Relaxed structures from a DFT study of an O vacancy near the interface of amorphous Al2O3 on amorphous InGaZn4O7

They can include metastable forms and reference structures, such as a clean host or a free molecule. Learned potentials proposed many of the starting structures, and made any amorphous part.

A periodic cell (Al52Ga11In11O154Zn44, charge +1, net moment 1 μB), relaxed in r2SCAN:
272
Lattice="11 0 0 0 11 0 0 0 25.5228" pbc="T T T"
O 2.195 0.306 0
Al 3.637 1.335 0.04
Zn 3.562 4.376 0.048
Zn 0.565 1.309 0.195
O 5.515 3.878 0.176
O 8.581 7.747 0.179
Al 10.704 4.562 0.36
Zn 2.277 6.951 0.385
Zn 10.539 7.893 0.438
Zn 5.107 8.625 0.378
Ga 6.674 0.495 0.49
O 7.03 9.726 0.579
In 7.582 5.817 0.666
O 3.229 8.829 0.803
Zn 8.624 2.315 1.415
O 3.005 5.578 1.458
O 6.019 7.188 1.453
O 3.944 1.859 1.702
O 10.428 1.557 1.828
O 6.88 1.361 2.102
O 7.744 3.983 2.071
O 0.883 7.591 2.106
In 7.755 8.449 2.118
In 5.679 3.182 2.242
O 10.857 4.462 2.16
Zn 4.473 6.49 2.401
Zn 1.366 5.694 2.592
O 8.711 6.604 2.579
Zn 2.376 8.888 2.626
Zn 10.714 10.886 2.769
O 9.534 9.366 2.948
Ga 3.038 0.937 3.041
O 1.659 10.659 3.047
Zn 0.335 2.76 3.169
O 4.847 4.848 3.379
Zn 10.468 7.672 3.518
In 8.943 4.811 3.631
O 3.784 7.872 3.638
O 6.945 9.572 3.662
Zn 6.278 0.539 3.767
O 2.154 2.408 3.823
O 4.372 10.914 3.786
O 5.41 2.421 4.293
Zn 5.26 8.901 4.431
O 1.956 5.449 4.471
Ga 8.652 10.038 4.591
O 10.184 3.345 4.718
In 3.406 3.822 4.712
O 10.272 0.173 4.773
Zn 5.74 5.707 4.86
O 0.89 8.351 4.86
O 9.912 6.287 5.053
Zn 2.577 7.307 5.088
Zn 1.008 10.306 5.18
O 7.656 0.477 5.346
O 7.546 4.946 5.266
O 6.338 7.336 5.593
Zn 4.285 0.468 5.66
In 0.359 4.827 5.751
O 8.881 8.651 5.777
Zn 9.429 1.628 5.861
Ga 8.122 6.853 5.922
In 6.474 3.085 5.959
O 2.433 0.233 6.169
O 4.778 4.475 6.17
O 5.063 9.728 6.184
O 1.846 3.583 6.627
In 10.699 7.95 6.612
O 3.256 7.713 6.853
Zn 6.654 10.71 6.87
O 5.423 1.436 6.996
Zn 1.497 1.655 6.969
O 8.128 2.57 7.122
Zn 5.34 8.126 7.257
O 0.555 6.163 7.418
O 0.736 9.519 7.421
Zn 2.765 9.582 7.399
O 10.653 1.543 7.514
O 8.779 6.931 7.722
Zn 4.634 5.049 7.991
Zn 2.304 6.782 8.227
O 6.697 9.548 8.417
Zn 4.192 1.134 8.483
Zn 9.688 2.906 8.533
Ga 1.93 3.825 8.506
O 5.58 6.68 8.523
Zn 10.982 10.885 8.543
Zn 6.957 2.169 8.624
O 2.536 2.102 8.83
O 5.886 3.877 8.938
Zn 10.16 5.761 8.899
O 3.796 10.279 8.914
O 3.043 5.127 9.112
Zn 7.157 5.585 9.052
In 8.314 8.474 9.182
O 0.314 4.008 9.346
O 8.694 4.493 9.281
O 9.435 10.183 9.595
O 5.624 1.353 9.87
O 2.288 7.684 9.876
O 8.519 2.062 10.046
Zn 5.627 10.236 10.075
O 1.095 10.985 10.14
O 10.336 7.188 10.214
Zn 5.437 7.304 10.377
O 7.452 7.076 10.467
Ga 5.328 3.065 10.568
In 2.755 9.58 10.652
Ga 8.473 0.374 10.754
In 2.159 1.662 10.931
Ga 8.411 3.697 11.065
Ga 0.968 7.252 11.055
O 4.685 8.85 11.237
Zn 10.713 9.979 11.246
O 3.676 3.218 11.336
Zn 0.349 4.385 11.323
Zn 3.337 5.161 11.301
O 7.119 10.353 11.306
O 6.658 3.857 11.561
O 9.57 4.976 11.772
Zn 8.921 6.935 11.799
O 4.888 6.141 11.903
O 3.034 0.136 12.049
O 1.098 8.833 11.991
O 9.696 0.39 12.124
O 0.717 2.656 12.066
O 1.584 5.757 12.051
O 9.314 8.702 12.557
Zn 6.383 5.353 12.823
Ga 10.256 1.874 12.997
O 8.678 2.858 13.044
Zn 4.7 7.855 12.987
Zn 7.655 9.597 12.996
O 8.004 6.197 13.631
Zn 10.928 8.686 13.578
Al 3.021 0.054 13.776
Zn 9.389 4.873 13.76
O 2.986 7.399 13.897
Al 1.878 5.976 14.027
Zn 1.587 2.845 14.139
Zn 4.43 3.11 14.094
O 6.357 8.339 14.063
Ga 7.194 2.453 14.16
O 2.866 4.432 14.186
O 0.3 6.966 14.22
O 0.28 1.318 14.349
O 3.208 1.664 14.292
O 6.191 4.125 14.36
O 10.917 4.095 14.434
O 4.168 9.832 14.426
O 7.223 10.669 14.6
O 1.637 10.003 14.658
Al 7.578 7.336 14.968
Al 2.894 8.705 15.029
Al 5.776 9.824 15.241
Al 0.441 0.11 15.547
O 8.016 1.92 15.801
O 9.038 7.935 15.811
O 9.808 10.458 15.845
Al 8.189 0.197 15.95
O 1.538 5.741 15.945
Al 0.071 6.852 15.962
Al 5.903 4.82 16.073
O 4.325 5.736 16.058
O 4.65 3.272 16.19
Al 0.089 4.158 16.191
Al 3.045 4.415 16.151
O 6.807 6.422 16.238
O 1.664 3.202 16.261
O 5.381 0.2 16.544
O 10.044 5.627 16.64
O 3.133 8.247 16.664
O 6.254 8.888 16.682
O 7.434 4.206 16.95
O 0.389 8.327 16.945
Al 9.75 9.056 16.945
O 0.91 0.557 17.094
Al 4.921 1.807 17.139
O 10.061 3.144 17.209
Al 1.683 2 17.546
Al 8.14 2.647 17.462
Al 3.57 6.476 17.521
Al 8.567 5.402 17.583
O 7.816 10.867 17.672
Al 6.433 7.476 17.81
O 3.35 1.522 17.943
Al 1.898 8.607 17.914
O 3.098 4.734 17.957
Al 6.116 10.235 17.954
O 6.282 2.343 18.209
O 5.06 6.566 18.508
O 7.785 6.618 18.605
O 2.4 7.141 18.675
O 9.576 9.422 18.668
O 2.27 10.026 18.838
O 8.969 1.857 18.904
O 1.188 2.93 18.959
Al 10.302 3.122 19.061
O 9.145 4.549 19.126
O 6.036 8.83 19.096
Al 9.014 0.121 19.201
O 5.144 0.141 19.306
Al 3.379 0.334 19.252
Al 2.553 4.17 19.52
Al 5.81 3.084 19.719
O 4.006 3.095 20.114
O 6.486 4.683 20.093
O 1.148 5.277 20.09
Al 5.222 5.91 20.138
O 0.768 8.407 20.121
Al 10.037 8.482 20.071
Al 8.194 5.62 20.184
O 10.723 0.24 20.278
Al 2.039 6.93 20.377
Al 1.222 10.14 20.43
O 9.388 6.965 20.486
O 7.826 10.844 20.535
Al 5.08 8.628 20.578
O 3.589 5.559 20.667
Al 6.157 0.329 20.832
O 2.498 0.405 20.796
O 10.55 3.026 20.922
O 3.347 8.316 20.995
O 5.972 2.05 21.151
O 5.889 7.149 21.221
Al 0.577 4.351 21.441
O 9.546 9.172 21.645
Al 10.774 1.433 21.658
O 5.345 9.983 21.652
Al 4.331 2.606 21.848
O 2.194 3.76 22.057
O 8.383 5.548 22.054
O 1.85 6.635 22.169
Al 9.057 7.289 22.207
Al 8.452 10.491 22.221
O 0.997 10.035 22.368
O 9.27 1.136 22.526
Al 3.303 5.313 22.533
Al 2.388 0.304 22.585
O 4.005 1.132 22.775
O 4.74 4.066 22.824
Al 3.004 8.059 22.77
O 1.094 1.596 22.934
O 6.882 0.302 23.009
O 10.797 4.798 22.985
O 7.661 7.926 23.025
Al 5.999 7.21 23.106
O 4.234 6.808 23.184
O 10.462 7.485 23.299
O 7.568 3.371 23.412
Al 8.97 4.574 23.362
Al 10.653 9.301 23.386
Al 5.106 10.561 23.381
O 3.293 9.836 23.503
Al 7.931 1.654 23.551
Al 0.839 6.343 23.682
Al 1.662 3.241 23.775
O 9.005 9.944 23.895
Al 6.056 4.206 24.013
O 2.294 5.077 24.11
O 5.777 8.859 24.101
O 6.554 5.868 24.235
O 1.966 7.854 24.251
Al 7.734 8.891 24.555
O 3.044 2.719 24.75
Al 2.148 9.558 25.025
O 5.072 0.407 25.086
O 0.419 3.144 25.119
O 9.091 4.714 25.15
O 0.323 9.532 25.105
O 8.055 1.47 25.278
O 0.363 6.131 25.451

A periodic cell (Al52Ga11In11O154Zn44), relaxed in r2SCAN:
272
Lattice="11 0 0 0 11 0 0 0 25.5228" pbc="T T T"
Al 3.624 1.342 0.024
Zn 3.557 4.386 0.056
Zn 0.55 1.312 0.228
O 5.507 3.888 0.15
O 8.562 7.747 0.161
Al 10.684 4.563 0.355
Zn 2.228 6.983 0.427
Zn 5.088 8.62 0.399
Ga 6.647 0.49 0.492
Zn 10.509 7.888 0.453
O 7.01 9.719 0.586
In 7.559 5.803 0.675
O 3.208 8.85 0.795
Zn 8.605 2.3 1.417
O 2.994 5.586 1.447
O 6.003 7.187 1.441
O 3.941 1.859 1.678
O 10.401 1.533 1.819
O 7.716 3.972 2.044
O 6.868 1.354 2.093
O 10.849 4.454 2.141
O 0.883 7.586 2.069
In 7.745 8.437 2.14
In 5.661 3.176 2.255
Zn 4.471 6.474 2.413
O 8.697 6.575 2.523
Zn 1.363 5.662 2.606
Zn 2.367 8.892 2.651
Zn 10.693 10.884 2.808
Ga 3.042 0.941 3.033
O 9.529 9.332 2.996
O 1.654 10.673 3.011
Zn 0.325 2.752 3.168
O 4.841 4.833 3.387
Zn 10.497 7.653 3.503
In 8.935 4.798 3.606
O 3.787 7.873 3.621
O 6.962 9.552 3.704
O 4.395 10.9 3.736
Zn 6.324 0.523 3.768
O 2.151 2.411 3.797
O 5.406 2.383 4.323
Zn 5.225 8.943 4.434
O 1.931 5.453 4.479
O 10.16 3.333 4.698
In 3.385 3.826 4.75
Ga 8.671 10.005 4.664
O 10.289 0.147 4.805
O 0.952 8.388 4.798
Zn 5.733 5.73 4.866
O 9.907 6.349 5.032
Zn 2.602 7.275 5.082
O 7.55 4.967 5.237
Zn 1.072 10.348 5.17
O 7.673 0.471 5.361
Zn 4.344 0.601 5.587
O 6.353 7.368 5.583
In 0.322 4.822 5.773
Zn 9.446 1.649 5.857
Ga 8.135 6.833 5.925
In 6.511 3.117 5.953
O 8.885 8.68 5.957
O 2.5 0.313 6.116
O 4.806 4.491 6.179
O 4.984 9.77 6.198
O 1.886 3.612 6.631
In 10.803 8 6.553
O 3.293 7.691 6.837
Zn 1.511 1.687 6.93
Zn 6.621 10.738 6.862
O 5.473 1.47 7.018
O 8.166 2.61 7.136
Zn 5.354 8.111 7.226
Zn 2.934 9.636 7.287
O 0.549 6.21 7.441
O 0.87 9.545 7.386
O 10.688 1.549 7.519
O 8.62 6.747 7.761
Zn 4.66 5.059 7.995
Zn 2.325 6.809 8.221
O 6.671 9.579 8.402
Zn 4.228 1.163 8.475
Zn 9.702 2.913 8.539
Ga 1.96 3.845 8.499
O 5.57 6.694 8.538
Zn 0.036 10.875 8.49
Zn 6.99 2.173 8.628
O 2.593 2.14 8.867
Zn 10.165 5.743 8.869
O 3.846 10.308 8.912
O 5.918 3.894 8.959
Zn 7.215 5.587 9.003
In 8.294 8.468 9.012
O 3.07 5.137 9.154
O 0.363 3.993 9.386
O 8.741 4.472 9.413
O 9.486 10.11 9.558
O 5.647 1.37 9.896
O 2.367 7.677 9.902
O 8.57 2.015 10.046
Zn 5.675 10.27 10.074
O 1.143 10.986 10.118
O 10.403 7.129 10.242
O 7.46 7.128 10.416
Zn 5.453 7.318 10.372
Ga 5.375 3.081 10.583
In 2.799 9.603 10.609
Ga 8.548 0.325 10.736
In 2.197 1.689 10.914
Ga 1.041 7.212 11.044
Ga 8.443 3.636 11.149
Zn 10.793 9.866 11.118
Zn 3.395 5.169 11.218
O 4.717 8.883 11.239
Zn 0.368 4.396 11.303
O 7.164 10.366 11.325
O 3.76 3.222 11.469
O 6.681 3.894 11.586
Zn 8.909 6.96 11.665
O 9.616 4.959 11.89
O 4.892 6.167 11.957
O 1.108 8.777 12.029
O 3.022 0.147 12.055
O 9.836 0.241 12.072
O 1.648 5.751 12.104
O 0.786 2.69 12.175
O 9.284 8.601 12.661
O 8.612 2.543 12.846
Zn 6.425 5.372 12.814
Ga 10.283 1.768 12.894
Zn 4.732 7.914 12.962
Zn 7.673 9.61 13.005
O 7.937 6.28 13.648
Zn 10.928 8.568 13.56
Zn 9.723 5.545 13.742
Al 3.059 0.07 13.766
O 2.99 7.516 13.887
Zn 4.512 3.157 14.041
Al 2.032 6.043 13.997
Zn 1.686 2.75 14.085
O 6.311 8.377 14.105
O 2.815 4.403 14.194
O 3.3 1.671 14.309
O 0.229 6.745 14.264
O 0.201 1.445 14.421
O 6.365 4.048 14.404
Ga 8.066 3.175 14.511
O 4.187 9.885 14.451
O 7.232 10.672 14.611
O 1.646 10.061 14.662
O 9.799 3.929 14.758
Al 7.534 7.381 14.995
Al 2.922 8.784 15.067
Al 5.798 9.842 15.251
Al 0.416 0.132 15.523
O 9.794 10.447 15.843
Al 8.179 0.221 15.942
O 7.975 1.936 15.876
O 1.821 5.969 15.92
O 9.033 7.864 15.861
O 4.359 5.714 16.017
O 4.616 3.277 16.121
Al 3.007 4.441 16.113
Al 5.928 4.817 16.074
Al 0.243 6.758 16.093
O 1.446 3.311 16.194
Al 10.727 3.897 16.243
O 6.796 6.423 16.259
O 5.356 0.206 16.561
O 3.182 8.325 16.698
O 6.338 8.924 16.695
O 10.217 5.548 16.827
O 0.422 8.331 16.93
Al 9.762 9.028 16.927
O 7.494 4.201 16.951
O 0.899 0.609 17.055
Al 4.872 1.823 17.093
O 9.915 2.925 17.372
Al 3.528 6.479 17.447
Al 1.622 2.067 17.522
Al 8.016 2.571 17.603
Al 8.593 5.418 17.635
O 7.793 10.986 17.695
Al 6.409 7.488 17.81
O 3.299 1.58 17.904
O 3.066 4.703 17.914
Al 1.917 8.639 17.945
Al 6.103 10.272 17.974
O 6.197 2.401 18.192
O 5.02 6.563 18.466
O 7.758 6.624 18.618
O 2.37 7.123 18.64
O 9.533 9.431 18.641
O 2.264 10.08 18.83
O 1.125 2.955 18.95
O 8.785 1.896 19.146
O 5.967 8.845 19.077
Al 8.96 0.134 19.246
Al 10.21 3.084 19.18
O 9.132 4.566 19.174
O 5.12 0.189 19.318
Al 3.356 0.408 19.251
Al 2.516 4.181 19.499
Al 5.751 3.094 19.738
O 3.95 3.087 20.102
O 6.447 4.691 20.079
O 1.126 5.281 20.088
Al 5.189 5.927 20.106
O 0.754 8.438 20.056
Al 10.016 8.503 20.055
Al 8.159 5.64 20.211
O 10.691 0.263 20.252
Al 2.029 6.928 20.36
Al 1.201 10.171 20.416
O 9.366 6.989 20.478
O 7.763 10.773 20.544
O 3.561 5.562 20.636
Al 5.036 8.638 20.571
O 2.462 0.445 20.793
Al 6.123 0.342 20.887
O 10.548 3.022 20.98
O 3.305 8.315 20.97
O 5.922 2.07 21.16
O 5.864 7.16 21.189
Al 0.58 4.362 21.457
O 9.547 9.189 21.634
Al 10.754 1.413 21.689
O 5.282 9.982 21.652
Al 4.261 2.624 21.857
O 2.197 3.749 22.05
O 8.366 5.571 22.054
O 1.826 6.64 22.151
Al 9.045 7.31 22.203
Al 8.411 10.463 22.227
O 0.96 10.062 22.341
O 9.23 1.113 22.509
Al 3.29 5.321 22.53
Al 2.36 0.313 22.594
O 3.973 1.136 22.771
O 4.724 4.086 22.8
Al 2.976 8.061 22.762
O 1.074 1.603 22.941
O 6.838 0.309 22.965
O 10.781 4.819 22.976
O 7.635 7.968 22.987
O 4.218 6.819 23.148
Al 5.982 7.222 23.092
O 10.45 7.498 23.283
O 7.553 3.378 23.38
Al 8.953 4.583 23.358
Al 10.632 9.311 23.39
Al 5.068 10.546 23.389
Al 7.896 1.657 23.534
O 3.259 9.83 23.481
Al 0.827 6.352 23.686
Al 1.652 3.249 23.788
O 8.975 9.944 23.893
Al 6.042 4.219 23.997
O 2.277 5.081 24.09
O 5.752 8.858 24.101
O 6.547 5.882 24.2
O 1.953 7.849 24.246
Al 7.709 8.887 24.565
O 3.05 2.736 24.733
Al 2.128 9.56 25.025
O 5.052 0.399 25.069
O 0.409 3.147 25.113
O 9.074 4.713 25.133
O 0.306 9.53 25.09
O 8.012 1.468 25.255
O 0.338 6.132 25.434
O 2.177 0.322 25.461

A periodic cell (Al52Ga11In11O154Zn44, charge +2), relaxed in HSE06:
272
Lattice="11 0 0 0 11 0 0 0 25.5228" pbc="T T T"
Al 3.634 1.335 0.011
Zn 3.577 4.385 0.032
Zn 0.563 1.324 0.156
O 5.529 3.896 0.155
O 8.571 7.751 0.165
Al 10.705 4.58 0.344
Zn 2.264 6.96 0.359
Zn 10.53 7.901 0.397
Zn 5.107 8.625 0.36
Ga 6.667 0.491 0.462
O 7.02 9.723 0.562
In 7.582 5.828 0.651
O 3.22 8.829 0.768
Zn 8.618 2.31 1.374
O 3.009 5.596 1.43
O 6.022 7.194 1.435
O 3.955 1.859 1.67
O 10.43 1.562 1.801
O 7.756 3.985 2.048
O 6.877 1.357 2.067
O 10.867 4.477 2.138
O 0.881 7.594 2.098
In 7.751 8.451 2.1
In 5.702 3.185 2.21
Zn 4.473 6.498 2.381
Zn 1.38 5.697 2.57
O 8.686 6.601 2.562
Zn 2.379 8.893 2.586
Zn 10.681 10.895 2.737
O 9.522 9.36 2.945
Ga 3.046 0.956 3.007
O 1.656 10.676 3.019
Zn 0.331 2.775 3.145
O 4.854 4.851 3.346
Zn 10.467 7.676 3.497
In 8.939 4.814 3.608
O 3.781 7.882 3.619
O 6.95 9.573 3.644
Zn 6.273 0.553 3.748
O 2.17 2.422 3.8
O 4.36 10.948 3.788
O 5.457 2.449 4.248
Zn 5.279 8.887 4.41
O 1.965 5.443 4.462
Ga 8.646 10.023 4.591
O 10.187 3.366 4.695
In 3.427 3.834 4.655
O 10.26 0.167 4.755
Zn 5.764 5.673 4.841
O 0.892 8.371 4.86
O 9.919 6.296 5.032
Zn 1.031 10.329 5.048
Zn 2.579 7.316 5.069
O 7.657 0.466 5.34
O 7.565 4.939 5.254
O 6.338 7.314 5.575
Zn 4.212 0.405 5.667
In 0.363 4.827 5.721
O 8.874 8.642 5.795
Zn 9.41 1.611 5.868
In 6.455 3.058 5.949
Ga 8.121 6.83 5.902
O 4.77 4.452 6.144
O 2.359 0.186 6.189
O 5.051 9.696 6.16
O 1.796 3.569 6.636
In 10.705 7.941 6.575
Zn 6.602 10.725 6.837
O 5.368 1.427 6.949
O 3.222 7.694 6.856
Zn 1.459 1.649 6.969
O 8.098 2.575 7.12
Zn 5.276 8.083 7.214
O 0.518 6.14 7.407
Zn 2.696 9.558 7.43
O 10.62 1.503 7.537
O 0.715 9.373 7.586
O 8.742 6.89 7.715
Zn 4.634 5.051 7.966
Zn 2.249 6.79 8.237
O 6.662 9.625 8.424
Zn 4.187 1.121 8.471
Ga 1.919 3.815 8.495
O 5.574 6.677 8.518
Zn 10.957 10.838 8.548
Zn 6.977 2.182 8.65
Zn 9.68 2.875 8.58
O 2.525 2.096 8.831
O 5.883 3.882 8.932
Zn 10.143 5.742 8.89
O 3.768 10.277 8.91
In 8.233 8.483 9.042
O 3.032 5.121 9.085
Zn 7.16 5.545 9.075
O 0.329 3.973 9.384
O 8.711 4.464 9.383
O 9.412 10.099 9.605
O 5.614 1.365 9.857
O 2.359 7.653 9.921
O 8.526 2.019 10.062
Zn 5.649 10.275 10.107
O 1.101 10.96 10.145
O 10.413 7.084 10.273
O 7.446 7.114 10.396
Zn 5.418 7.306 10.367
Ga 5.33 3.069 10.556
In 2.762 9.583 10.643
Ga 8.511 0.336 10.781
In 2.151 1.655 10.903
Ga 1.038 7.206 11.077
Ga 8.409 3.627 11.173
Zn 3.371 5.16 11.236
O 4.693 8.873 11.224
Zn 10.729 9.84 11.18
O 3.672 3.213 11.307
Zn 0.338 4.386 11.316
O 7.119 10.403 11.37
O 6.636 3.89 11.552
Zn 8.89 6.959 11.676
O 9.58 4.942 11.886
O 4.885 6.158 11.94
O 3.009 0.142 12.047
O 1.096 8.768 12.043
O 9.822 0.285 12.07
O 1.636 5.729 12.102
O 0.774 2.679 12.154
O 9.302 8.64 12.599
Zn 6.404 5.35 12.837
Ga 10.278 1.788 12.921
O 8.604 2.563 12.868
Zn 4.727 7.916 12.972
Zn 7.67 9.613 13.029
O 7.931 6.306 13.623
Zn 10.905 8.542 13.587
Al 3.065 0.055 13.764
Zn 9.699 5.528 13.761
O 2.984 7.51 13.887
Al 2.041 6.028 14.016
Zn 1.715 2.74 14.097
O 6.316 8.381 14.1
Zn 4.562 3.11 14.177
O 2.841 4.392 14.195
O 3.328 1.659 14.274
O 0.221 6.729 14.256
O 0.232 1.438 14.41
O 6.378 4.044 14.423
O 4.193 9.873 14.452
Ga 8.078 3.167 14.558
O 7.243 10.668 14.632
O 1.659 10.063 14.664
O 9.816 3.915 14.765
Al 7.529 7.387 15.004
Al 2.923 8.777 15.074
Al 5.803 9.845 15.267
Al 0.433 0.136 15.532
O 9.047 7.878 15.829
O 9.812 10.447 15.845
O 7.994 1.923 15.901
O 1.807 5.946 15.902
Al 8.189 0.208 15.965
O 4.362 5.704 16.025
Al 3.005 4.448 16.129
Al 5.938 4.82 16.106
Al 0.244 6.753 16.089
O 1.463 3.306 16.197
O 4.643 3.269 16.178
Al 10.749 3.902 16.254
O 6.798 6.421 16.255
O 5.374 0.202 16.574
O 3.181 8.306 16.698
O 6.353 8.912 16.694
O 10.22 5.549 16.822
O 7.513 4.196 16.946
O 0.43 8.321 16.922
Al 9.774 9.023 16.924
O 0.919 0.62 17.054
Al 4.902 1.809 17.151
O 9.929 2.944 17.382
Al 1.642 2.069 17.534
Al 3.552 6.477 17.465
Al 8.041 2.571 17.623
Al 8.618 5.393 17.654
O 7.809 10.963 17.708
Al 6.428 7.479 17.816
O 3.313 1.575 17.922
O 3.068 4.711 17.919
Al 1.92 8.625 17.95
Al 6.123 10.257 17.977
O 6.231 2.404 18.225
O 5.044 6.551 18.47
O 7.777 6.608 18.611
O 2.387 7.118 18.646
O 9.554 9.422 18.639
O 2.269 10.07 18.828
O 1.141 2.959 18.954
O 8.822 1.88 19.14
O 5.979 8.835 19.076
Al 8.98 0.121 19.249
Al 3.366 0.388 19.249
Al 10.233 3.076 19.188
O 9.142 4.553 19.192
O 5.133 0.183 19.306
Al 2.532 4.183 19.502
Al 5.77 3.105 19.762
O 3.971 3.103 20.112
O 6.464 4.7 20.1
O 1.149 5.275 20.097
Al 5.205 5.931 20.115
O 0.769 8.431 20.056
Al 10.033 8.499 20.056
Al 8.172 5.639 20.216
O 10.703 0.251 20.256
Al 2.05 6.921 20.362
Al 1.212 10.164 20.411
O 9.365 6.994 20.479
O 7.777 10.773 20.546
O 3.579 5.568 20.645
Al 5.051 8.642 20.571
O 2.472 0.44 20.786
Al 6.136 0.344 20.868
O 10.574 3.012 20.986
O 3.323 8.314 20.969
O 5.928 2.065 21.171
O 5.875 7.167 21.196
Al 0.601 4.352 21.457
O 9.563 9.185 21.638
O 5.292 9.995 21.642
Al 10.773 1.4 21.688
Al 4.266 2.628 21.861
O 2.217 3.747 22.061
O 8.388 5.571 22.06
O 1.844 6.635 22.149
Al 9.056 7.31 22.201
Al 8.426 10.466 22.222
O 0.974 10.068 22.336
O 9.248 1.11 22.509
Al 3.304 5.326 22.526
Al 2.373 0.314 22.578
Al 2.994 8.062 22.748
O 3.975 1.143 22.78
O 4.734 4.082 22.819
O 6.856 0.307 22.971
O 1.085 1.598 22.956
O 10.804 4.814 22.98
O 7.65 7.955 22.993
Al 5.995 7.223 23.085
O 4.23 6.821 23.157
O 10.459 7.497 23.286
O 7.577 3.385 23.392
Al 8.977 4.587 23.358
Al 10.644 9.312 23.364
Al 5.08 10.559 23.373
Al 7.91 1.659 23.515
O 3.271 9.838 23.477
Al 0.836 6.352 23.665
Al 1.663 3.258 23.782
O 8.99 9.94 23.887
Al 6.065 4.223 23.993
O 2.295 5.091 24.094
O 5.768 8.864 24.08
O 6.555 5.886 24.214
O 1.956 7.863 24.22
Al 7.721 8.889 24.544
O 3.038 2.732 24.751
Al 2.14 9.564 24.999
O 5.064 0.4 25.066
O 0.416 3.165 25.107
O 9.09 4.731 25.139
O 0.319 9.541 25.074
O 8.031 1.47 25.238
O 0.362 6.146 25.431
O 2.192 0.309 25.501
